Relaxed point defects in Ti3Sn2O10 (Cmm2)

Each is one defect in a periodic cell, named by the atoms that it adds and removes. Nearby atoms may have rearranged, and its site needn't be the most stable one. Unless it was free, the lattice is the bulk crystal's, which may come from another functional.

Sb in place of one Sn atom (O80SbSn15Ti24, atomic moments summing to 0.9 μB), loosely relaxed in HSE06:
120
Lattice="6.5914 -6.5968 0 -6.5914 -6.5968 0 0 0 -15.2957" pbc="T T T"
Ti -0.001 -6.597 -15.291
Ti 0 -9.937 -13.881
O -3.293 -8.622 -13.864
O 3.293 -8.622 -13.864
O 0 -7.869 -13.861
Ti -3.297 -6.595 -13.89
Ti 3.295 -6.596 -13.889
O 0 -5.326 -13.861
O -3.293 -4.572 -13.865
O 3.293 -4.572 -13.865
Ti -0.001 -3.257 -13.881
O 0 -11.861 -13.773
O 0 -1.333 -13.773
Ti -0.001 0 -12.453
O -1.321 -9.877 -12.422
O 1.321 -9.877 -12.421
O -4.6 -6.597 -12.434
O -1.978 -6.597 -12.427
Ti -0.001 -6.598 -12.392
O 1.978 -6.597 -12.427
O 4.6 -6.597 -12.434
Ti -3.296 -3.297 -12.36
O -1.321 -3.318 -12.422
O 1.321 -3.318 -12.422
Ti 3.295 -3.297 -12.361
Sn 0 -9.891 -10.857
Sn -3.293 -6.598 -10.862
Sn 3.293 -6.598 -10.863
Sn 0 -3.302 -10.859
O 0 -11.95 -10.817
O -3.301 -8.663 -10.836
O 3.301 -8.663 -10.836
O 0 -7.828 -10.833
O 0 -5.365 -10.832
O -3.3 -4.532 -10.835
O 3.3 -4.532 -10.835
O 0 -1.243 -10.818
Ti 0 0.001 -9.401
O -1.337 -9.892 -9.301
O 1.337 -9.892 -9.301
O -4.632 -6.597 -9.311
O -1.959 -6.598 -9.304
Ti 0 -6.595 -9.339
O 1.96 -6.598 -9.304
O 4.632 -6.597 -9.311
Ti -3.296 -3.302 -9.308
O -1.336 -3.303 -9.302
O 1.336 -3.303 -9.301
Ti 3.295 -3.302 -9.309
O 0 -11.956 -7.759
O -3.294 -8.659 -7.773
O 3.294 -8.659 -7.773
O 0 -7.833 -7.768
Sn -3.306 -6.596 -7.76
Sn 3.306 -6.596 -7.759
O 0 -5.364 -7.77
O -3.294 -4.533 -7.774
O 3.294 -4.533 -7.775
O 0 -1.241 -7.758
Sn 0 -9.897 -7.75
Sn 0 -3.302 -7.748
Ti -3.296 -9.888 -6.256
Ti 3.296 -9.888 -6.255
Ti 0 -6.604 -6.284
Ti -0.001 -0.006 -6.337
O -1.313 -9.904 -6.178
O 1.313 -9.904 -6.177
O -4.619 -6.597 -6.188
O -1.985 -6.597 -6.186
O 1.985 -6.597 -6.186
O 4.619 -6.597 -6.188
O -1.313 -3.291 -6.177
O 1.313 -3.291 -6.177
O -3.299 -8.577 -4.803
O 3.298 -8.577 -4.803
O 0 -7.906 -4.799
Ti -3.283 -6.591 -4.761
Ti 3.282 -6.59 -4.761
O 0 -5.288 -4.797
O -3.299 -4.618 -4.801
O 3.299 -4.618 -4.801
O 0 -11.904 -4.73
Ti 0 -9.869 -4.736
Ti 0 -3.335 -4.735
O 0 -1.288 -4.733
O -1.261 -9.87 -3.247
O 1.261 -9.87 -3.248
O -4.6 -6.597 -3.235
O -2.059 -6.597 -3.245
Sn 0 -6.598 -3.195
O 2.059 -6.597 -3.245
O 4.6 -6.597 -3.235
Sn -3.295 -3.297 -3.199
O -1.262 -3.325 -3.248
O 1.261 -3.325 -3.248
Sn 3.295 -3.297 -3.199
Sb 0 -0.003 -3.237
O 0 -11.94 -1.701
O 0 -1.254 -1.699
Sn 0 -9.891 -1.618
O -3.299 -8.635 -1.568
O 3.299 -8.635 -1.568
O 0 -7.854 -1.571
Sn -3.301 -6.597 -1.604
Sn 3.301 -6.597 -1.605
O 0 -5.34 -1.571
O -3.3 -4.559 -1.569
O 3.3 -4.559 -1.569
Sn 0 -3.302 -1.62
O -1.305 -9.915 -0.021
O 1.305 -9.915 -0.02
O -4.589 -6.597 -0.004
O -1.982 -6.597 -0.01
O 1.981 -6.597 -0.01
O 4.589 -6.597 -0.004
Ti -3.296 -3.299 0
O -1.304 -3.28 -0.021
O 1.304 -3.28 -0.021
Ti 3.295 -3.299 0
Ti -0.001 0 -0.047

V in place of one Ti atom (O80Sn16Ti23V, charge +1), loosely relaxed in r2SCAN:
120
Lattice="6.5914 -6.5968 0 -6.5914 -6.5968 0 0 0 -15.2957" pbc="T T T"
V 6.585 -6.593 -15.188
O 0 -11.933 -13.986
O 0 -1.26 -13.986
Ti -0.001 -9.766 -13.896
O -3.296 -8.606 -13.865
O 3.295 -8.606 -13.865
O 0 -7.869 -13.867
Ti -3.294 -6.596 -13.891
Ti 3.284 -6.596 -13.889
O 0 -5.327 -13.868
O -3.296 -4.589 -13.865
O 3.295 -4.589 -13.865
Ti -0.001 -3.427 -13.896
O -1.312 -9.915 -12.447
O 1.311 -9.915 -12.447
O -4.64 -6.598 -12.446
O -1.979 -6.597 -12.439
O 1.979 -6.597 -12.44
O 4.642 -6.598 -12.446
Ti -3.297 -3.298 -12.361
O -1.312 -3.278 -12.447
O 1.311 -3.279 -12.446
Ti 3.295 -3.299 -12.361
Ti -0.004 -6.597 -12.312
Ti 6.589 -6.597 -12.259
O -0.001 -11.957 -10.857
Sn -0.001 -9.895 -10.872
O -3.294 -8.656 -10.859
O 3.292 -8.656 -10.859
O -0.001 -7.837 -10.855
Sn -3.305 -6.597 -10.868
Sn 3.304 -6.597 -10.87
O -0.001 -5.358 -10.855
O -3.294 -4.538 -10.858
O 3.292 -4.539 -10.858
Sn -0.001 -3.3 -10.87
O -0.001 -1.238 -10.859
O -1.336 -9.902 -9.318
O 1.335 -9.902 -9.318
O -4.644 -6.597 -9.316
O -1.956 -6.597 -9.32
Ti 0 -6.597 -9.274
O 1.956 -6.597 -9.32
O 4.641 -6.597 -9.316
Ti -3.297 -3.299 -9.299
O -1.337 -3.293 -9.318
O 1.336 -3.293 -9.318
Ti 3.295 -3.299 -9.3
Ti 6.59 -6.596 -9.223
O -0.001 -11.956 -7.775
Sn -0.001 -9.893 -7.757
O -3.294 -8.657 -7.791
O 3.293 -8.658 -7.791
O -0.001 -7.836 -7.788
Sn -3.296 -6.597 -7.761
Sn 3.294 -6.597 -7.76
O -0.001 -5.359 -7.788
O -3.294 -4.537 -7.791
O 3.293 -4.537 -7.791
Sn -0.001 -3.301 -7.757
O -0.001 -1.238 -7.775
O -1.319 -9.901 -6.188
O 1.317 -9.901 -6.188
O -4.617 -6.597 -6.191
O -1.975 -6.597 -6.191
Ti -0.002 -6.597 -6.239
O 1.973 -6.597 -6.191
O 4.616 -6.597 -6.191
Ti -3.297 -3.299 -6.245
O -1.319 -3.295 -6.188
O 1.317 -3.295 -6.188
Ti 3.295 -3.299 -6.245
Ti -0.001 -0.001 -6.192
O -0.001 -11.879 -4.779
O -3.292 -8.577 -4.802
O 3.29 -8.577 -4.802
O -0.001 -7.917 -4.802
O -0.001 -5.279 -4.801
O -3.292 -4.618 -4.803
O 3.29 -4.618 -4.802
O -0.001 -1.315 -4.779
Ti -0.001 -9.895 -4.738
Ti -3.293 -6.598 -4.741
Ti 3.291 -6.598 -4.742
Ti -0.001 -3.3 -4.739
O -1.26 -9.904 -3.229
O 1.258 -9.904 -3.228
O -4.563 -6.597 -3.24
O -2.037 -6.597 -3.23
Sn -0.002 -6.6 -3.2
O 2.035 -6.597 -3.23
O 4.562 -6.597 -3.239
Sn -3.297 -3.3 -3.197
O -1.26 -3.292 -3.23
O 1.258 -3.292 -3.23
Sn 3.295 -3.299 -3.196
Sn 0 -0.001 -3.152
Sn -0.001 -9.924 -1.6
O -3.307 -8.634 -1.558
O 3.306 -8.634 -1.559
O 0 -7.864 -1.558
Sn -3.323 -6.598 -1.609
Sn 3.321 -6.598 -1.609
O -0.001 -5.331 -1.558
O -3.306 -4.561 -1.558
O 3.305 -4.562 -1.558
Sn 0 -3.271 -1.601
O 0 -11.961 -1.499
O -0.001 -1.234 -1.499
Ti -0.004 -6.597 -0.058
O -1.316 -9.878 -0.008
O 1.315 -9.879 -0.008
Ti 3.294 -9.895 -0.003
O -4.648 -6.598 -0.005
O -1.989 -6.597 -0.016
O 1.99 -6.597 -0.015
O 4.648 -6.598 -0.005
O -1.316 -3.316 -0.007
O 1.315 -3.316 -0.007
Ti 3.295 -3.298 -0.003

V in place of one Ti atom (O80Sn16Ti23V, charge -1, atomic moments summing to 1.9 μB), loosely relaxed in r2SCAN:
120
Lattice="6.5914 -6.5968 0 -6.5914 -6.5968 0 0 0 -15.2957" pbc="T T T"
Ti -0.007 -6.597 -15.291
Ti 0.002 -9.932 -13.877
O -3.301 -8.614 -13.859
O 3.298 -8.614 -13.858
O 0 -7.873 -13.855
Ti -3.311 -6.596 -13.885
Ti 3.293 -6.597 -13.889
O 0 -5.321 -13.856
O -3.301 -4.581 -13.858
O 3.298 -4.581 -13.858
Ti 0.002 -3.263 -13.878
O 0.001 -11.861 -13.796
O 0.001 -1.332 -13.799
O -1.327 -9.875 -12.416
O 1.326 -9.875 -12.415
O -4.608 -6.598 -12.426
O -1.974 -6.597 -12.422
Ti -0.005 -6.597 -12.373
O 1.979 -6.597 -12.422
O 4.611 -6.598 -12.424
Ti 6.583 -6.597 -12.444
Ti -3.295 -3.298 -12.359
O -1.328 -3.318 -12.417
O 1.326 -3.319 -12.416
Ti 3.296 -3.298 -12.359
Sn -0.001 -9.894 -10.856
Sn -3.293 -6.597 -10.862
Sn 3.294 -6.597 -10.859
Sn -0.001 -3.3 -10.859
O 0 -11.948 -10.827
O -3.302 -8.657 -10.838
O 3.301 -8.657 -10.838
O 0 -7.836 -10.835
O 0 -5.359 -10.835
O -3.302 -4.537 -10.838
O 3.301 -4.537 -10.838
O 0 -1.246 -10.827
Ti 0 0 -9.365
O -1.342 -9.89 -9.304
O 1.341 -9.89 -9.304
O -4.63 -6.597 -9.309
O -1.96 -6.597 -9.305
Ti -0.001 -6.597 -9.31
O 1.957 -6.597 -9.305
O 4.632 -6.597 -9.308
Ti -3.296 -3.298 -9.306
O -1.341 -3.304 -9.305
O 1.339 -3.304 -9.305
Ti 3.295 -3.3 -9.306
O 0 -11.952 -7.779
Sn -0.001 -9.897 -7.752
O -3.299 -8.656 -7.783
O 3.297 -8.656 -7.783
O -0.001 -7.839 -7.783
Sn -3.299 -6.597 -7.751
Sn 3.298 -6.597 -7.754
O -0.001 -5.356 -7.783
O -3.299 -4.539 -7.784
O 3.297 -4.539 -7.783
Sn -0.001 -3.297 -7.75
O 0 -1.243 -7.779
Ti -0.001 -6.597 -6.251
Ti -3.297 -3.299 -6.255
Ti 3.294 -3.298 -6.255
Ti -0.002 -0.001 -6.286
O -1.324 -9.891 -6.189
O 1.323 -9.891 -6.189
O -4.616 -6.597 -6.186
O -1.975 -6.597 -6.192
O 1.975 -6.597 -6.193
O 4.615 -6.597 -6.187
O -1.324 -3.304 -6.189
O 1.323 -3.303 -6.189
O -0.001 -11.868 -4.808
O -3.296 -8.578 -4.803
O 3.295 -8.578 -4.804
O 0 -7.912 -4.802
O 0 -5.283 -4.802
O -3.297 -4.617 -4.804
O 3.295 -4.617 -4.804
O -0.001 -1.327 -4.809
Ti -0.002 -9.907 -4.739
Ti -3.294 -6.597 -4.739
Ti 3.291 -6.597 -4.739
Ti -0.002 -3.289 -4.74
O -1.264 -9.885 -3.243
O 1.262 -9.885 -3.243
O -4.55 -6.597 -3.249
O -2.036 -6.598 -3.236
Sn 0 -6.598 -3.192
O 2.035 -6.598 -3.235
O 4.55 -6.597 -3.25
Sn -3.297 -3.299 -3.2
O -1.264 -3.31 -3.244
O 1.262 -3.31 -3.243
Sn 3.294 -3.3 -3.2
Sn 0 -0.001 -3.211
O -0.002 -11.92 -1.602
Sn -0.001 -9.897 -1.607
O -3.301 -8.636 -1.563
O 3.3 -8.636 -1.563
O -0.001 -7.862 -1.56
Sn -3.303 -6.597 -1.608
Sn 3.307 -6.597 -1.608
O -0.001 -5.333 -1.56
O -3.301 -4.559 -1.563
O 3.3 -4.559 -1.563
Sn -0.001 -3.299 -1.607
O -0.002 -1.277 -1.604
O -1.317 -9.892 -0.006
O 1.315 -9.892 -0.006
O -4.601 -6.597 -0.001
O -1.983 -6.598 -0.009
O 1.984 -6.597 -0.01
O 4.601 -6.597 0
V 6.588 -6.597 -0.036
Ti -3.295 -3.3 -0.002
O -1.317 -3.303 -0.006
O 1.315 -3.303 -0.006
Ti 3.296 -3.298 -0.002

V in place of one Ti atom (O80Sn16Ti23V, atomic moments summing to 0.9 μB), loosely relaxed in r2SCAN:
120
Lattice="6.5914 -6.5968 0 -6.5914 -6.5968 0 0 0 -15.2957" pbc="T T T"
O 0.001 -11.909 -13.865
Ti 0.001 -9.892 -13.892
O -3.294 -8.608 -13.864
O 3.296 -8.608 -13.864
O 0.001 -7.879 -13.864
Ti -3.295 -6.596 -13.887
Ti 3.296 -6.595 -13.886
O 0.001 -5.308 -13.862
O -3.295 -4.581 -13.864
O 3.298 -4.581 -13.863
Ti 0.001 -3.303 -13.886
O 0.001 -1.284 -13.862
Ti -3.293 -9.895 -12.361
O -1.316 -9.894 -12.43
O 1.319 -9.894 -12.43
O -4.614 -6.594 -12.432
O -1.974 -6.594 -12.433
Ti 0.001 -6.597 -12.363
O 1.977 -6.594 -12.433
O 4.617 -6.594 -12.432
Ti -3.297 -3.298 -12.362
O -1.319 -3.296 -12.433
O 1.321 -3.296 -12.433
Ti 0.001 -0.007 -12.373
Sn 0.002 -9.89 -10.856
Sn -3.293 -6.596 -10.864
Sn 3.296 -6.597 -10.865
Sn 0.001 -3.296 -10.865
O 0.001 -1.236 -10.852
O 0.001 -11.953 -10.845
O -3.294 -8.656 -10.848
O 3.296 -8.656 -10.847
O 0.001 -7.833 -10.85
O 0.002 -5.357 -10.847
O -3.295 -4.536 -10.848
O 3.297 -4.536 -10.848
Ti 0.001 -13.173 -9.323
Ti -3.293 -9.894 -9.303
O -1.336 -9.895 -9.304
O 1.338 -9.895 -9.303
Ti 3.295 -9.894 -9.304
O -4.635 -6.598 -9.312
O -1.955 -6.595 -9.312
Ti 0.001 -6.593 -9.307
O 1.958 -6.595 -9.311
O 4.637 -6.598 -9.312
O -1.337 -3.297 -9.309
O 1.34 -3.297 -9.31
O 0.001 -11.961 -7.795
O -3.294 -8.653 -7.784
O 3.297 -8.653 -7.785
O 0.001 -7.836 -7.785
Sn -3.295 -6.593 -7.757
Sn 3.298 -6.593 -7.755
O 0.002 -5.366 -7.783
O -3.295 -4.535 -7.785
O 3.298 -4.535 -7.786
Sn 0.001 -3.312 -7.752
O 0.002 -1.242 -7.775
Sn 0 -9.901 -7.739
Ti 0.002 -6.628 -6.254
Ti 0.002 -0.039 -6.281
Ti -3.274 -9.89 -6.249
O -1.318 -9.894 -6.186
O 1.32 -9.894 -6.186
Ti 3.273 -9.89 -6.25
O -4.62 -6.586 -6.19
O -1.974 -6.6 -6.188
O 1.976 -6.6 -6.189
O 4.624 -6.586 -6.189
O -1.314 -3.297 -6.182
O 1.318 -3.296 -6.182
O 0.001 -11.81 -4.788
O -3.297 -8.571 -4.806
O 3.3 -8.572 -4.806
O 0.001 -7.957 -4.805
O 0.001 -5.292 -4.797
O -3.293 -4.617 -4.802
O 3.296 -4.617 -4.802
O 0.002 -1.292 -4.806
V 0 -9.94 -4.72
Ti -3.294 -6.592 -4.74
Ti 3.297 -6.592 -4.741
Ti -0.001 -3.322 -4.75
Sn 0.002 -13.187 -3.2
Sn -3.289 -9.889 -3.202
O -1.253 -9.886 -3.24
O 1.255 -9.886 -3.24
Sn 3.29 -9.889 -3.202
O -4.556 -6.586 -3.237
O -2.034 -6.601 -3.237
Sn 0.002 -6.621 -3.202
O 2.038 -6.602 -3.237
O 4.56 -6.586 -3.237
O -1.264 -3.294 -3.241
O 1.266 -3.294 -3.242
O 0.001 -11.934 -1.559
Sn 0.002 -9.894 -1.612
O -3.29 -8.63 -1.562
O 3.294 -8.63 -1.563
O 0.001 -7.857 -1.553
Sn -3.295 -6.592 -1.605
Sn 3.298 -6.593 -1.605
O 0.002 -5.339 -1.57
O -3.298 -4.555 -1.565
O 3.302 -4.556 -1.564
Sn 0.002 -3.3 -1.616
O 0.001 -1.26 -1.566
Ti 0.001 -13.19 -0.009
O -1.312 -9.895 -0.012
O 1.315 -9.895 -0.011
O -4.61 -6.595 -0.01
O -1.979 -6.591 -0.009
Ti 0.001 -6.593 -0.008
O 1.983 -6.591 -0.009
O 4.612 -6.595 -0.009
Ti -3.292 -3.296 -0.004
O -1.313 -3.298 -0.014
O 1.316 -3.298 -0.013
Ti 3.294 -3.296 -0.004

V in place of one Ti atom (O80Sn16Ti23V, charge +1), relaxed in HSE06:
120
Lattice="6.5914 -6.5968 0 -6.5914 -6.5968 0 0 0 -15.2957" pbc="T T T"
O 0.001 -11.917 -13.863
Ti -0.001 -9.884 -13.906
O -3.288 -8.615 -13.867
O 3.292 -8.615 -13.867
O 0.001 -7.87 -13.862
Ti -3.295 -6.593 -13.888
Ti 3.292 -6.594 -13.889
O 0.001 -5.32 -13.865
O -3.299 -4.567 -13.865
O 3.302 -4.567 -13.866
Ti -0.001 -3.338 -13.875
O 0.001 -1.265 -13.862
Ti -3.283 -9.896 -12.359
O -1.312 -9.892 -12.434
O 1.316 -9.892 -12.434
Ti 3.283 -9.896 -12.36
O -4.607 -6.594 -12.432
O -1.977 -6.588 -12.432
Ti -0.001 -6.616 -12.359
O 1.981 -6.588 -12.433
O 4.611 -6.594 -12.432
O -1.312 -3.295 -12.431
O 1.317 -3.295 -12.431
Ti -0.001 -0.031 -12.409
Sn 0.001 -9.871 -10.866
O 0.002 -7.821 -10.852
Sn -3.292 -6.595 -10.862
Sn 3.296 -6.594 -10.863
Sn 0.003 -3.281 -10.866
O 0.002 -11.941 -10.838
O -3.288 -8.66 -10.84
O 3.293 -8.66 -10.84
O 0.002 -5.356 -10.83
O -3.299 -4.526 -10.838
O 3.302 -4.526 -10.837
O 0.002 -1.219 -10.844
Ti 0.002 -13.124 -9.38
Ti -3.287 -9.887 -9.308
O -1.33 -9.89 -9.301
O 1.336 -9.89 -9.304
Ti 3.292 -9.887 -9.31
O -4.633 -6.593 -9.31
O -1.96 -6.596 -9.306
O 1.964 -6.597 -9.306
O 4.636 -6.593 -9.31
Ti 0.002 -6.544 -9.314
O -1.338 -3.293 -9.312
O 1.341 -3.293 -9.311
O 0.002 -11.961 -7.773
Sn 0.005 -9.921 -7.756
O -3.282 -8.654 -7.762
O 3.284 -8.654 -7.763
Sn -3.3 -6.581 -7.753
Sn 3.302 -6.581 -7.752
O 0.001 -5.384 -7.805
O -3.312 -4.517 -7.768
O 3.314 -4.517 -7.768
Sn 0 -3.348 -7.772
O 0.001 -1.266 -7.788
O 0.001 -7.87 -7.747
Ti 0.002 -0.159 -6.339
Ti 0.002 -6.724 -6.236
O -4.627 -6.585 -6.186
O -1.985 -6.584 -6.185
O 1.988 -6.584 -6.185
O 4.63 -6.585 -6.186
Ti -3.197 -3.279 -6.249
O -1.305 -3.294 -6.2
O 1.305 -3.294 -6.2
Ti 3.19 -3.279 -6.248
O -1.26 -9.905 -6.078
O 1.266 -9.905 -6.079
O 0 -11.816 -4.754
V -0.005 -10.092 -4.802
O -3.308 -8.575 -4.812
O 3.311 -8.574 -4.811
O 0.001 -7.881 -4.812
O 0.001 -5.253 -4.779
O -3.282 -4.601 -4.804
O 3.286 -4.6 -4.804
O 0.001 -1.285 -4.81
Ti -3.286 -6.577 -4.747
Ti 3.29 -6.579 -4.747
Ti -0.004 -3.393 -4.68
O -1.22 -9.881 -3.314
O 1.224 -9.88 -3.311
Sn -3.276 -9.88 -3.204
Sn 3.275 -9.88 -3.203
O -4.562 -6.583 -3.246
O -2.041 -6.591 -3.245
Sn 0.002 -6.615 -3.194
O 2.044 -6.591 -3.245
O 4.565 -6.583 -3.246
O -1.259 -3.281 -3.231
O 1.26 -3.28 -3.232
Sn 0.002 -0.06 -3.172
O 0.001 -11.933 -1.582
Sn 0.004 -9.892 -1.637
O -3.279 -8.628 -1.575
O 3.283 -8.628 -1.573
O 0.001 -7.86 -1.564
Sn -3.298 -6.586 -1.613
Sn 3.301 -6.586 -1.613
O 0.001 -5.34 -1.568
O -3.309 -4.545 -1.577
O 3.313 -4.545 -1.578
Sn 0.003 -3.306 -1.587
O 0.001 -1.275 -1.54
Ti -0.001 -13.17 -0.01
Ti -3.297 -9.888 0.001
O -1.298 -9.896 -0.023
O 1.303 -9.895 -0.021
Ti 3.298 -9.888 0
O -4.604 -6.589 -0.009
O -1.985 -6.587 -0.01
Ti -0.001 -6.595 -0.009
O 1.988 -6.587 -0.01
O 4.607 -6.589 -0.01
O -1.31 -3.301 0.001
O 1.315 -3.301 0.001

V in place of one Ti atom (O80Sn16Ti23V, atomic moments summing to 0.9 μB), loosely relaxed in HSE06:
120
Lattice="6.5914 -6.5968 0 -6.5914 -6.5968 0 0 0 -15.2957" pbc="T T T"
O 0.001 -11.918 -13.863
Ti 0.001 -9.892 -13.89
O -3.294 -8.616 -13.863
O 3.297 -8.617 -13.863
O 0.001 -7.87 -13.862
Ti -3.295 -6.596 -13.888
Ti 3.295 -6.596 -13.888
O 0.001 -5.317 -13.862
O -3.295 -4.572 -13.862
O 3.297 -4.573 -13.863
Ti 0.001 -3.305 -13.887
O 0.001 -1.276 -13.862
Ti -3.293 -9.895 -12.356
O -1.313 -9.894 -12.431
O 1.316 -9.894 -12.431
O -4.609 -6.594 -12.432
O -1.979 -6.595 -12.432
Ti 0.001 -6.596 -12.359
O 1.982 -6.595 -12.433
O 4.612 -6.594 -12.433
Ti -3.296 -3.298 -12.357
O -1.314 -3.297 -12.433
O 1.316 -3.297 -12.433
Ti 0.001 -0.011 -12.372
Sn 0.002 -9.887 -10.864
Sn -3.294 -6.596 -10.864
Sn 3.296 -6.596 -10.866
Sn 0.001 -3.293 -10.864
O 0.001 -11.955 -10.845
O -3.295 -8.66 -10.845
O 3.297 -8.66 -10.845
O 0.002 -7.825 -10.846
O 0.002 -5.359 -10.844
O -3.294 -4.531 -10.844
O 3.297 -4.531 -10.844
O 0.001 -1.23 -10.849
Ti 0.001 -13.165 -9.324
Ti -3.294 -9.892 -9.299
O -1.334 -9.892 -9.312
O 1.337 -9.892 -9.311
Ti 3.296 -9.892 -9.299
O -4.631 -6.597 -9.313
O -1.958 -6.594 -9.312
Ti 0.002 -6.586 -9.302
O 1.962 -6.594 -9.312
O 4.633 -6.597 -9.313
O -1.332 -3.295 -9.309
O 1.335 -3.295 -9.309
O 0.001 -11.967 -7.795
O -3.294 -8.656 -7.783
O 3.296 -8.656 -7.784
O 0.002 -7.831 -7.789
Sn -3.295 -6.592 -7.756
Sn 3.298 -6.592 -7.755
O 0.002 -5.372 -7.777
O -3.296 -4.529 -7.785
O 3.298 -4.529 -7.786
Sn 0.001 -3.312 -7.75
O 0.001 -1.237 -7.776
Sn 0.001 -9.901 -7.748
Ti 0.002 -6.638 -6.252
Ti 0.002 -0.05 -6.285
Ti -3.264 -9.889 -6.247
O -1.308 -9.896 -6.191
O 1.31 -9.896 -6.191
Ti 3.263 -9.889 -6.248
O -4.617 -6.587 -6.191
O -1.978 -6.6 -6.19
O 1.981 -6.6 -6.19
O 4.62 -6.587 -6.191
O -1.314 -3.299 -6.185
O 1.318 -3.299 -6.185
O 0.002 -11.808 -4.789
O -3.296 -8.575 -4.807
O 3.298 -8.575 -4.807
O 0.001 -7.96 -4.805
O 0.001 -5.301 -4.803
O -3.296 -4.612 -4.805
O 3.298 -4.612 -4.805
Ti 0 -3.33 -4.756
O 0.001 -1.285 -4.808
V 0 -9.951 -4.723
Ti -3.293 -6.59 -4.745
Ti 3.296 -6.59 -4.745
Sn 0.002 -13.188 -3.195
Sn -3.291 -9.89 -3.2
O -1.25 -9.888 -3.244
O 1.252 -9.888 -3.244
Sn 3.292 -9.89 -3.2
O -4.554 -6.587 -3.242
O -2.038 -6.601 -3.242
Sn 0.002 -6.619 -3.2
O 2.041 -6.601 -3.242
O 4.557 -6.587 -3.242
O -1.257 -3.295 -3.246
O 1.259 -3.295 -3.246
O 0.001 -11.935 -1.559
Sn 0.001 -9.892 -1.612
O -3.294 -8.632 -1.562
O 3.296 -8.632 -1.562
O 0.001 -7.853 -1.554
Sn -3.295 -6.593 -1.609
Sn 3.297 -6.593 -1.609
O 0.001 -5.34 -1.57
O -3.296 -4.554 -1.564
O 3.299 -4.554 -1.564
Sn 0.002 -3.299 -1.616
O 0.001 -1.258 -1.564
Ti 0.001 -13.19 -0.004
O -1.306 -9.894 -0.005
O 1.309 -9.894 -0.005
O -4.602 -6.596 -0.006
O -1.987 -6.592 -0.005
Ti 0.001 -6.591 -0.003
O 1.989 -6.592 -0.005
O 4.605 -6.596 -0.006
Ti -3.292 -3.296 0.001
O -1.305 -3.298 -0.008
O 1.308 -3.298 -0.008
Ti 3.294 -3.296 0.001

V in place of one Ti atom (O80Sn16Ti23V, charge -1, atomic moments summing to 1.9 μB), loosely relaxed in HSE06:
120
Lattice="6.5914 -6.5968 0 -6.5914 -6.5968 0 0 0 -15.2957" pbc="T T T"
O 0.001 -11.916 -13.861
Ti 0.001 -9.895 -13.895
O -3.296 -8.616 -13.861
O 3.299 -8.616 -13.86
O 0.001 -7.872 -13.861
Ti -3.295 -6.596 -13.887
Ti 3.297 -6.596 -13.887
O 0.001 -5.317 -13.858
O -3.293 -4.575 -13.86
O 3.295 -4.575 -13.861
Ti 0.002 -3.299 -13.891
O 0.001 -1.277 -13.858
Ti -3.294 -9.895 -12.358
O -1.314 -9.895 -12.434
O 1.317 -9.895 -12.434
O -4.609 -6.595 -12.434
O -1.98 -6.597 -12.434
Ti 0.001 -6.596 -12.355
O 1.982 -6.597 -12.434
O 4.612 -6.595 -12.434
Ti -3.295 -3.298 -12.358
O -1.314 -3.298 -12.435
O 1.317 -3.297 -12.435
Ti 0.001 -0.002 -12.358
Sn 0.001 -9.894 -10.867
O -3.296 -8.659 -10.853
O 3.299 -8.659 -10.852
Sn -3.294 -6.596 -10.868
Sn 3.297 -6.596 -10.868
O 0.001 -5.36 -10.851
O -3.292 -4.533 -10.852
O 3.295 -4.533 -10.852
Sn 0.001 -3.297 -10.868
O 0.001 -1.234 -10.851
O 0.001 -11.96 -10.847
O 0.001 -7.828 -10.849
O -1.337 -9.894 -9.322
O 1.34 -9.894 -9.322
Ti -6.59 -6.596 -9.292
O -4.629 -6.595 -9.318
O -1.959 -6.598 -9.318
Ti 0.001 -6.589 -9.289
O 1.962 -6.598 -9.318
O 4.632 -6.595 -9.318
Ti -3.291 -3.297 -9.297
O -1.332 -3.297 -9.319
O 1.334 -3.297 -9.319
Ti 3.294 -3.297 -9.296
O 0.001 -11.966 -7.795
Sn 0.001 -9.896 -7.761
O -3.304 -8.657 -7.803
O 3.306 -8.657 -7.802
O 0.001 -7.823 -7.794
Sn -3.294 -6.596 -7.762
Sn 3.297 -6.596 -7.762
O 0.001 -5.359 -7.793
O -3.285 -4.535 -7.803
O 3.287 -4.535 -7.804
Sn 0.002 -3.298 -7.753
O 0.001 -1.236 -7.79
Ti -3.235 -9.894 -6.252
O -1.348 -9.895 -6.255
O 1.349 -9.895 -6.253
Ti 3.237 -9.894 -6.251
Ti 0.001 -13.184 -6.234
O -4.606 -6.595 -6.196
O -1.982 -6.597 -6.196
Ti 0.001 -6.617 -6.232
O 1.985 -6.597 -6.196
O 4.609 -6.595 -6.196
O -1.316 -3.298 -6.19
O 1.318 -3.298 -6.191
O 0.001 -11.905 -4.803
O -3.29 -8.576 -4.805
O 3.292 -8.576 -4.805
O 0.001 -7.884 -4.803
O 0.001 -5.281 -4.802
O -3.299 -4.616 -4.805
O 3.301 -4.616 -4.804
Ti 0.001 -3.303 -4.774
O 0.001 -1.314 -4.803
V 0.001 -9.899 -4.729
Ti -3.295 -6.596 -4.746
Ti 3.297 -6.595 -4.746
Sn 0.001 -13.189 -3.195
Sn -3.289 -9.894 -3.191
O -1.281 -9.894 -3.185
O 1.285 -9.895 -3.184
Sn 3.291 -9.894 -3.191
O -4.549 -6.599 -3.234
O -2.039 -6.594 -3.234
Sn 0.001 -6.6 -3.193
O 2.042 -6.594 -3.234
O 4.552 -6.599 -3.234
O -1.262 -3.298 -3.241
O 1.264 -3.298 -3.241
Sn 0.002 -9.894 -1.617
Sn -3.294 -6.596 -1.604
Sn 3.297 -6.596 -1.604
O 0.001 -5.335 -1.559
Sn 0.001 -3.297 -1.62
O 0.001 -1.26 -1.56
O 0.001 -11.946 -1.544
O -3.307 -8.632 -1.545
O 3.311 -8.632 -1.545
O 0.001 -7.842 -1.543
O -3.28 -4.56 -1.545
O 3.284 -4.56 -1.546
Ti 0.001 -13.191 -0.005
O -1.308 -9.894 -0.001
O 1.311 -9.894 0
O -4.603 -6.595 -0.001
O -1.986 -6.596 -0.001
Ti 0.001 -6.597 -0.003
O 1.989 -6.596 -0.001
O 4.606 -6.595 -0.001
Ti -3.293 -3.297 -0.004
O -1.303 -3.297 -0.006
O 1.306 -3.297 -0.006
Ti 3.296 -3.297 -0.003
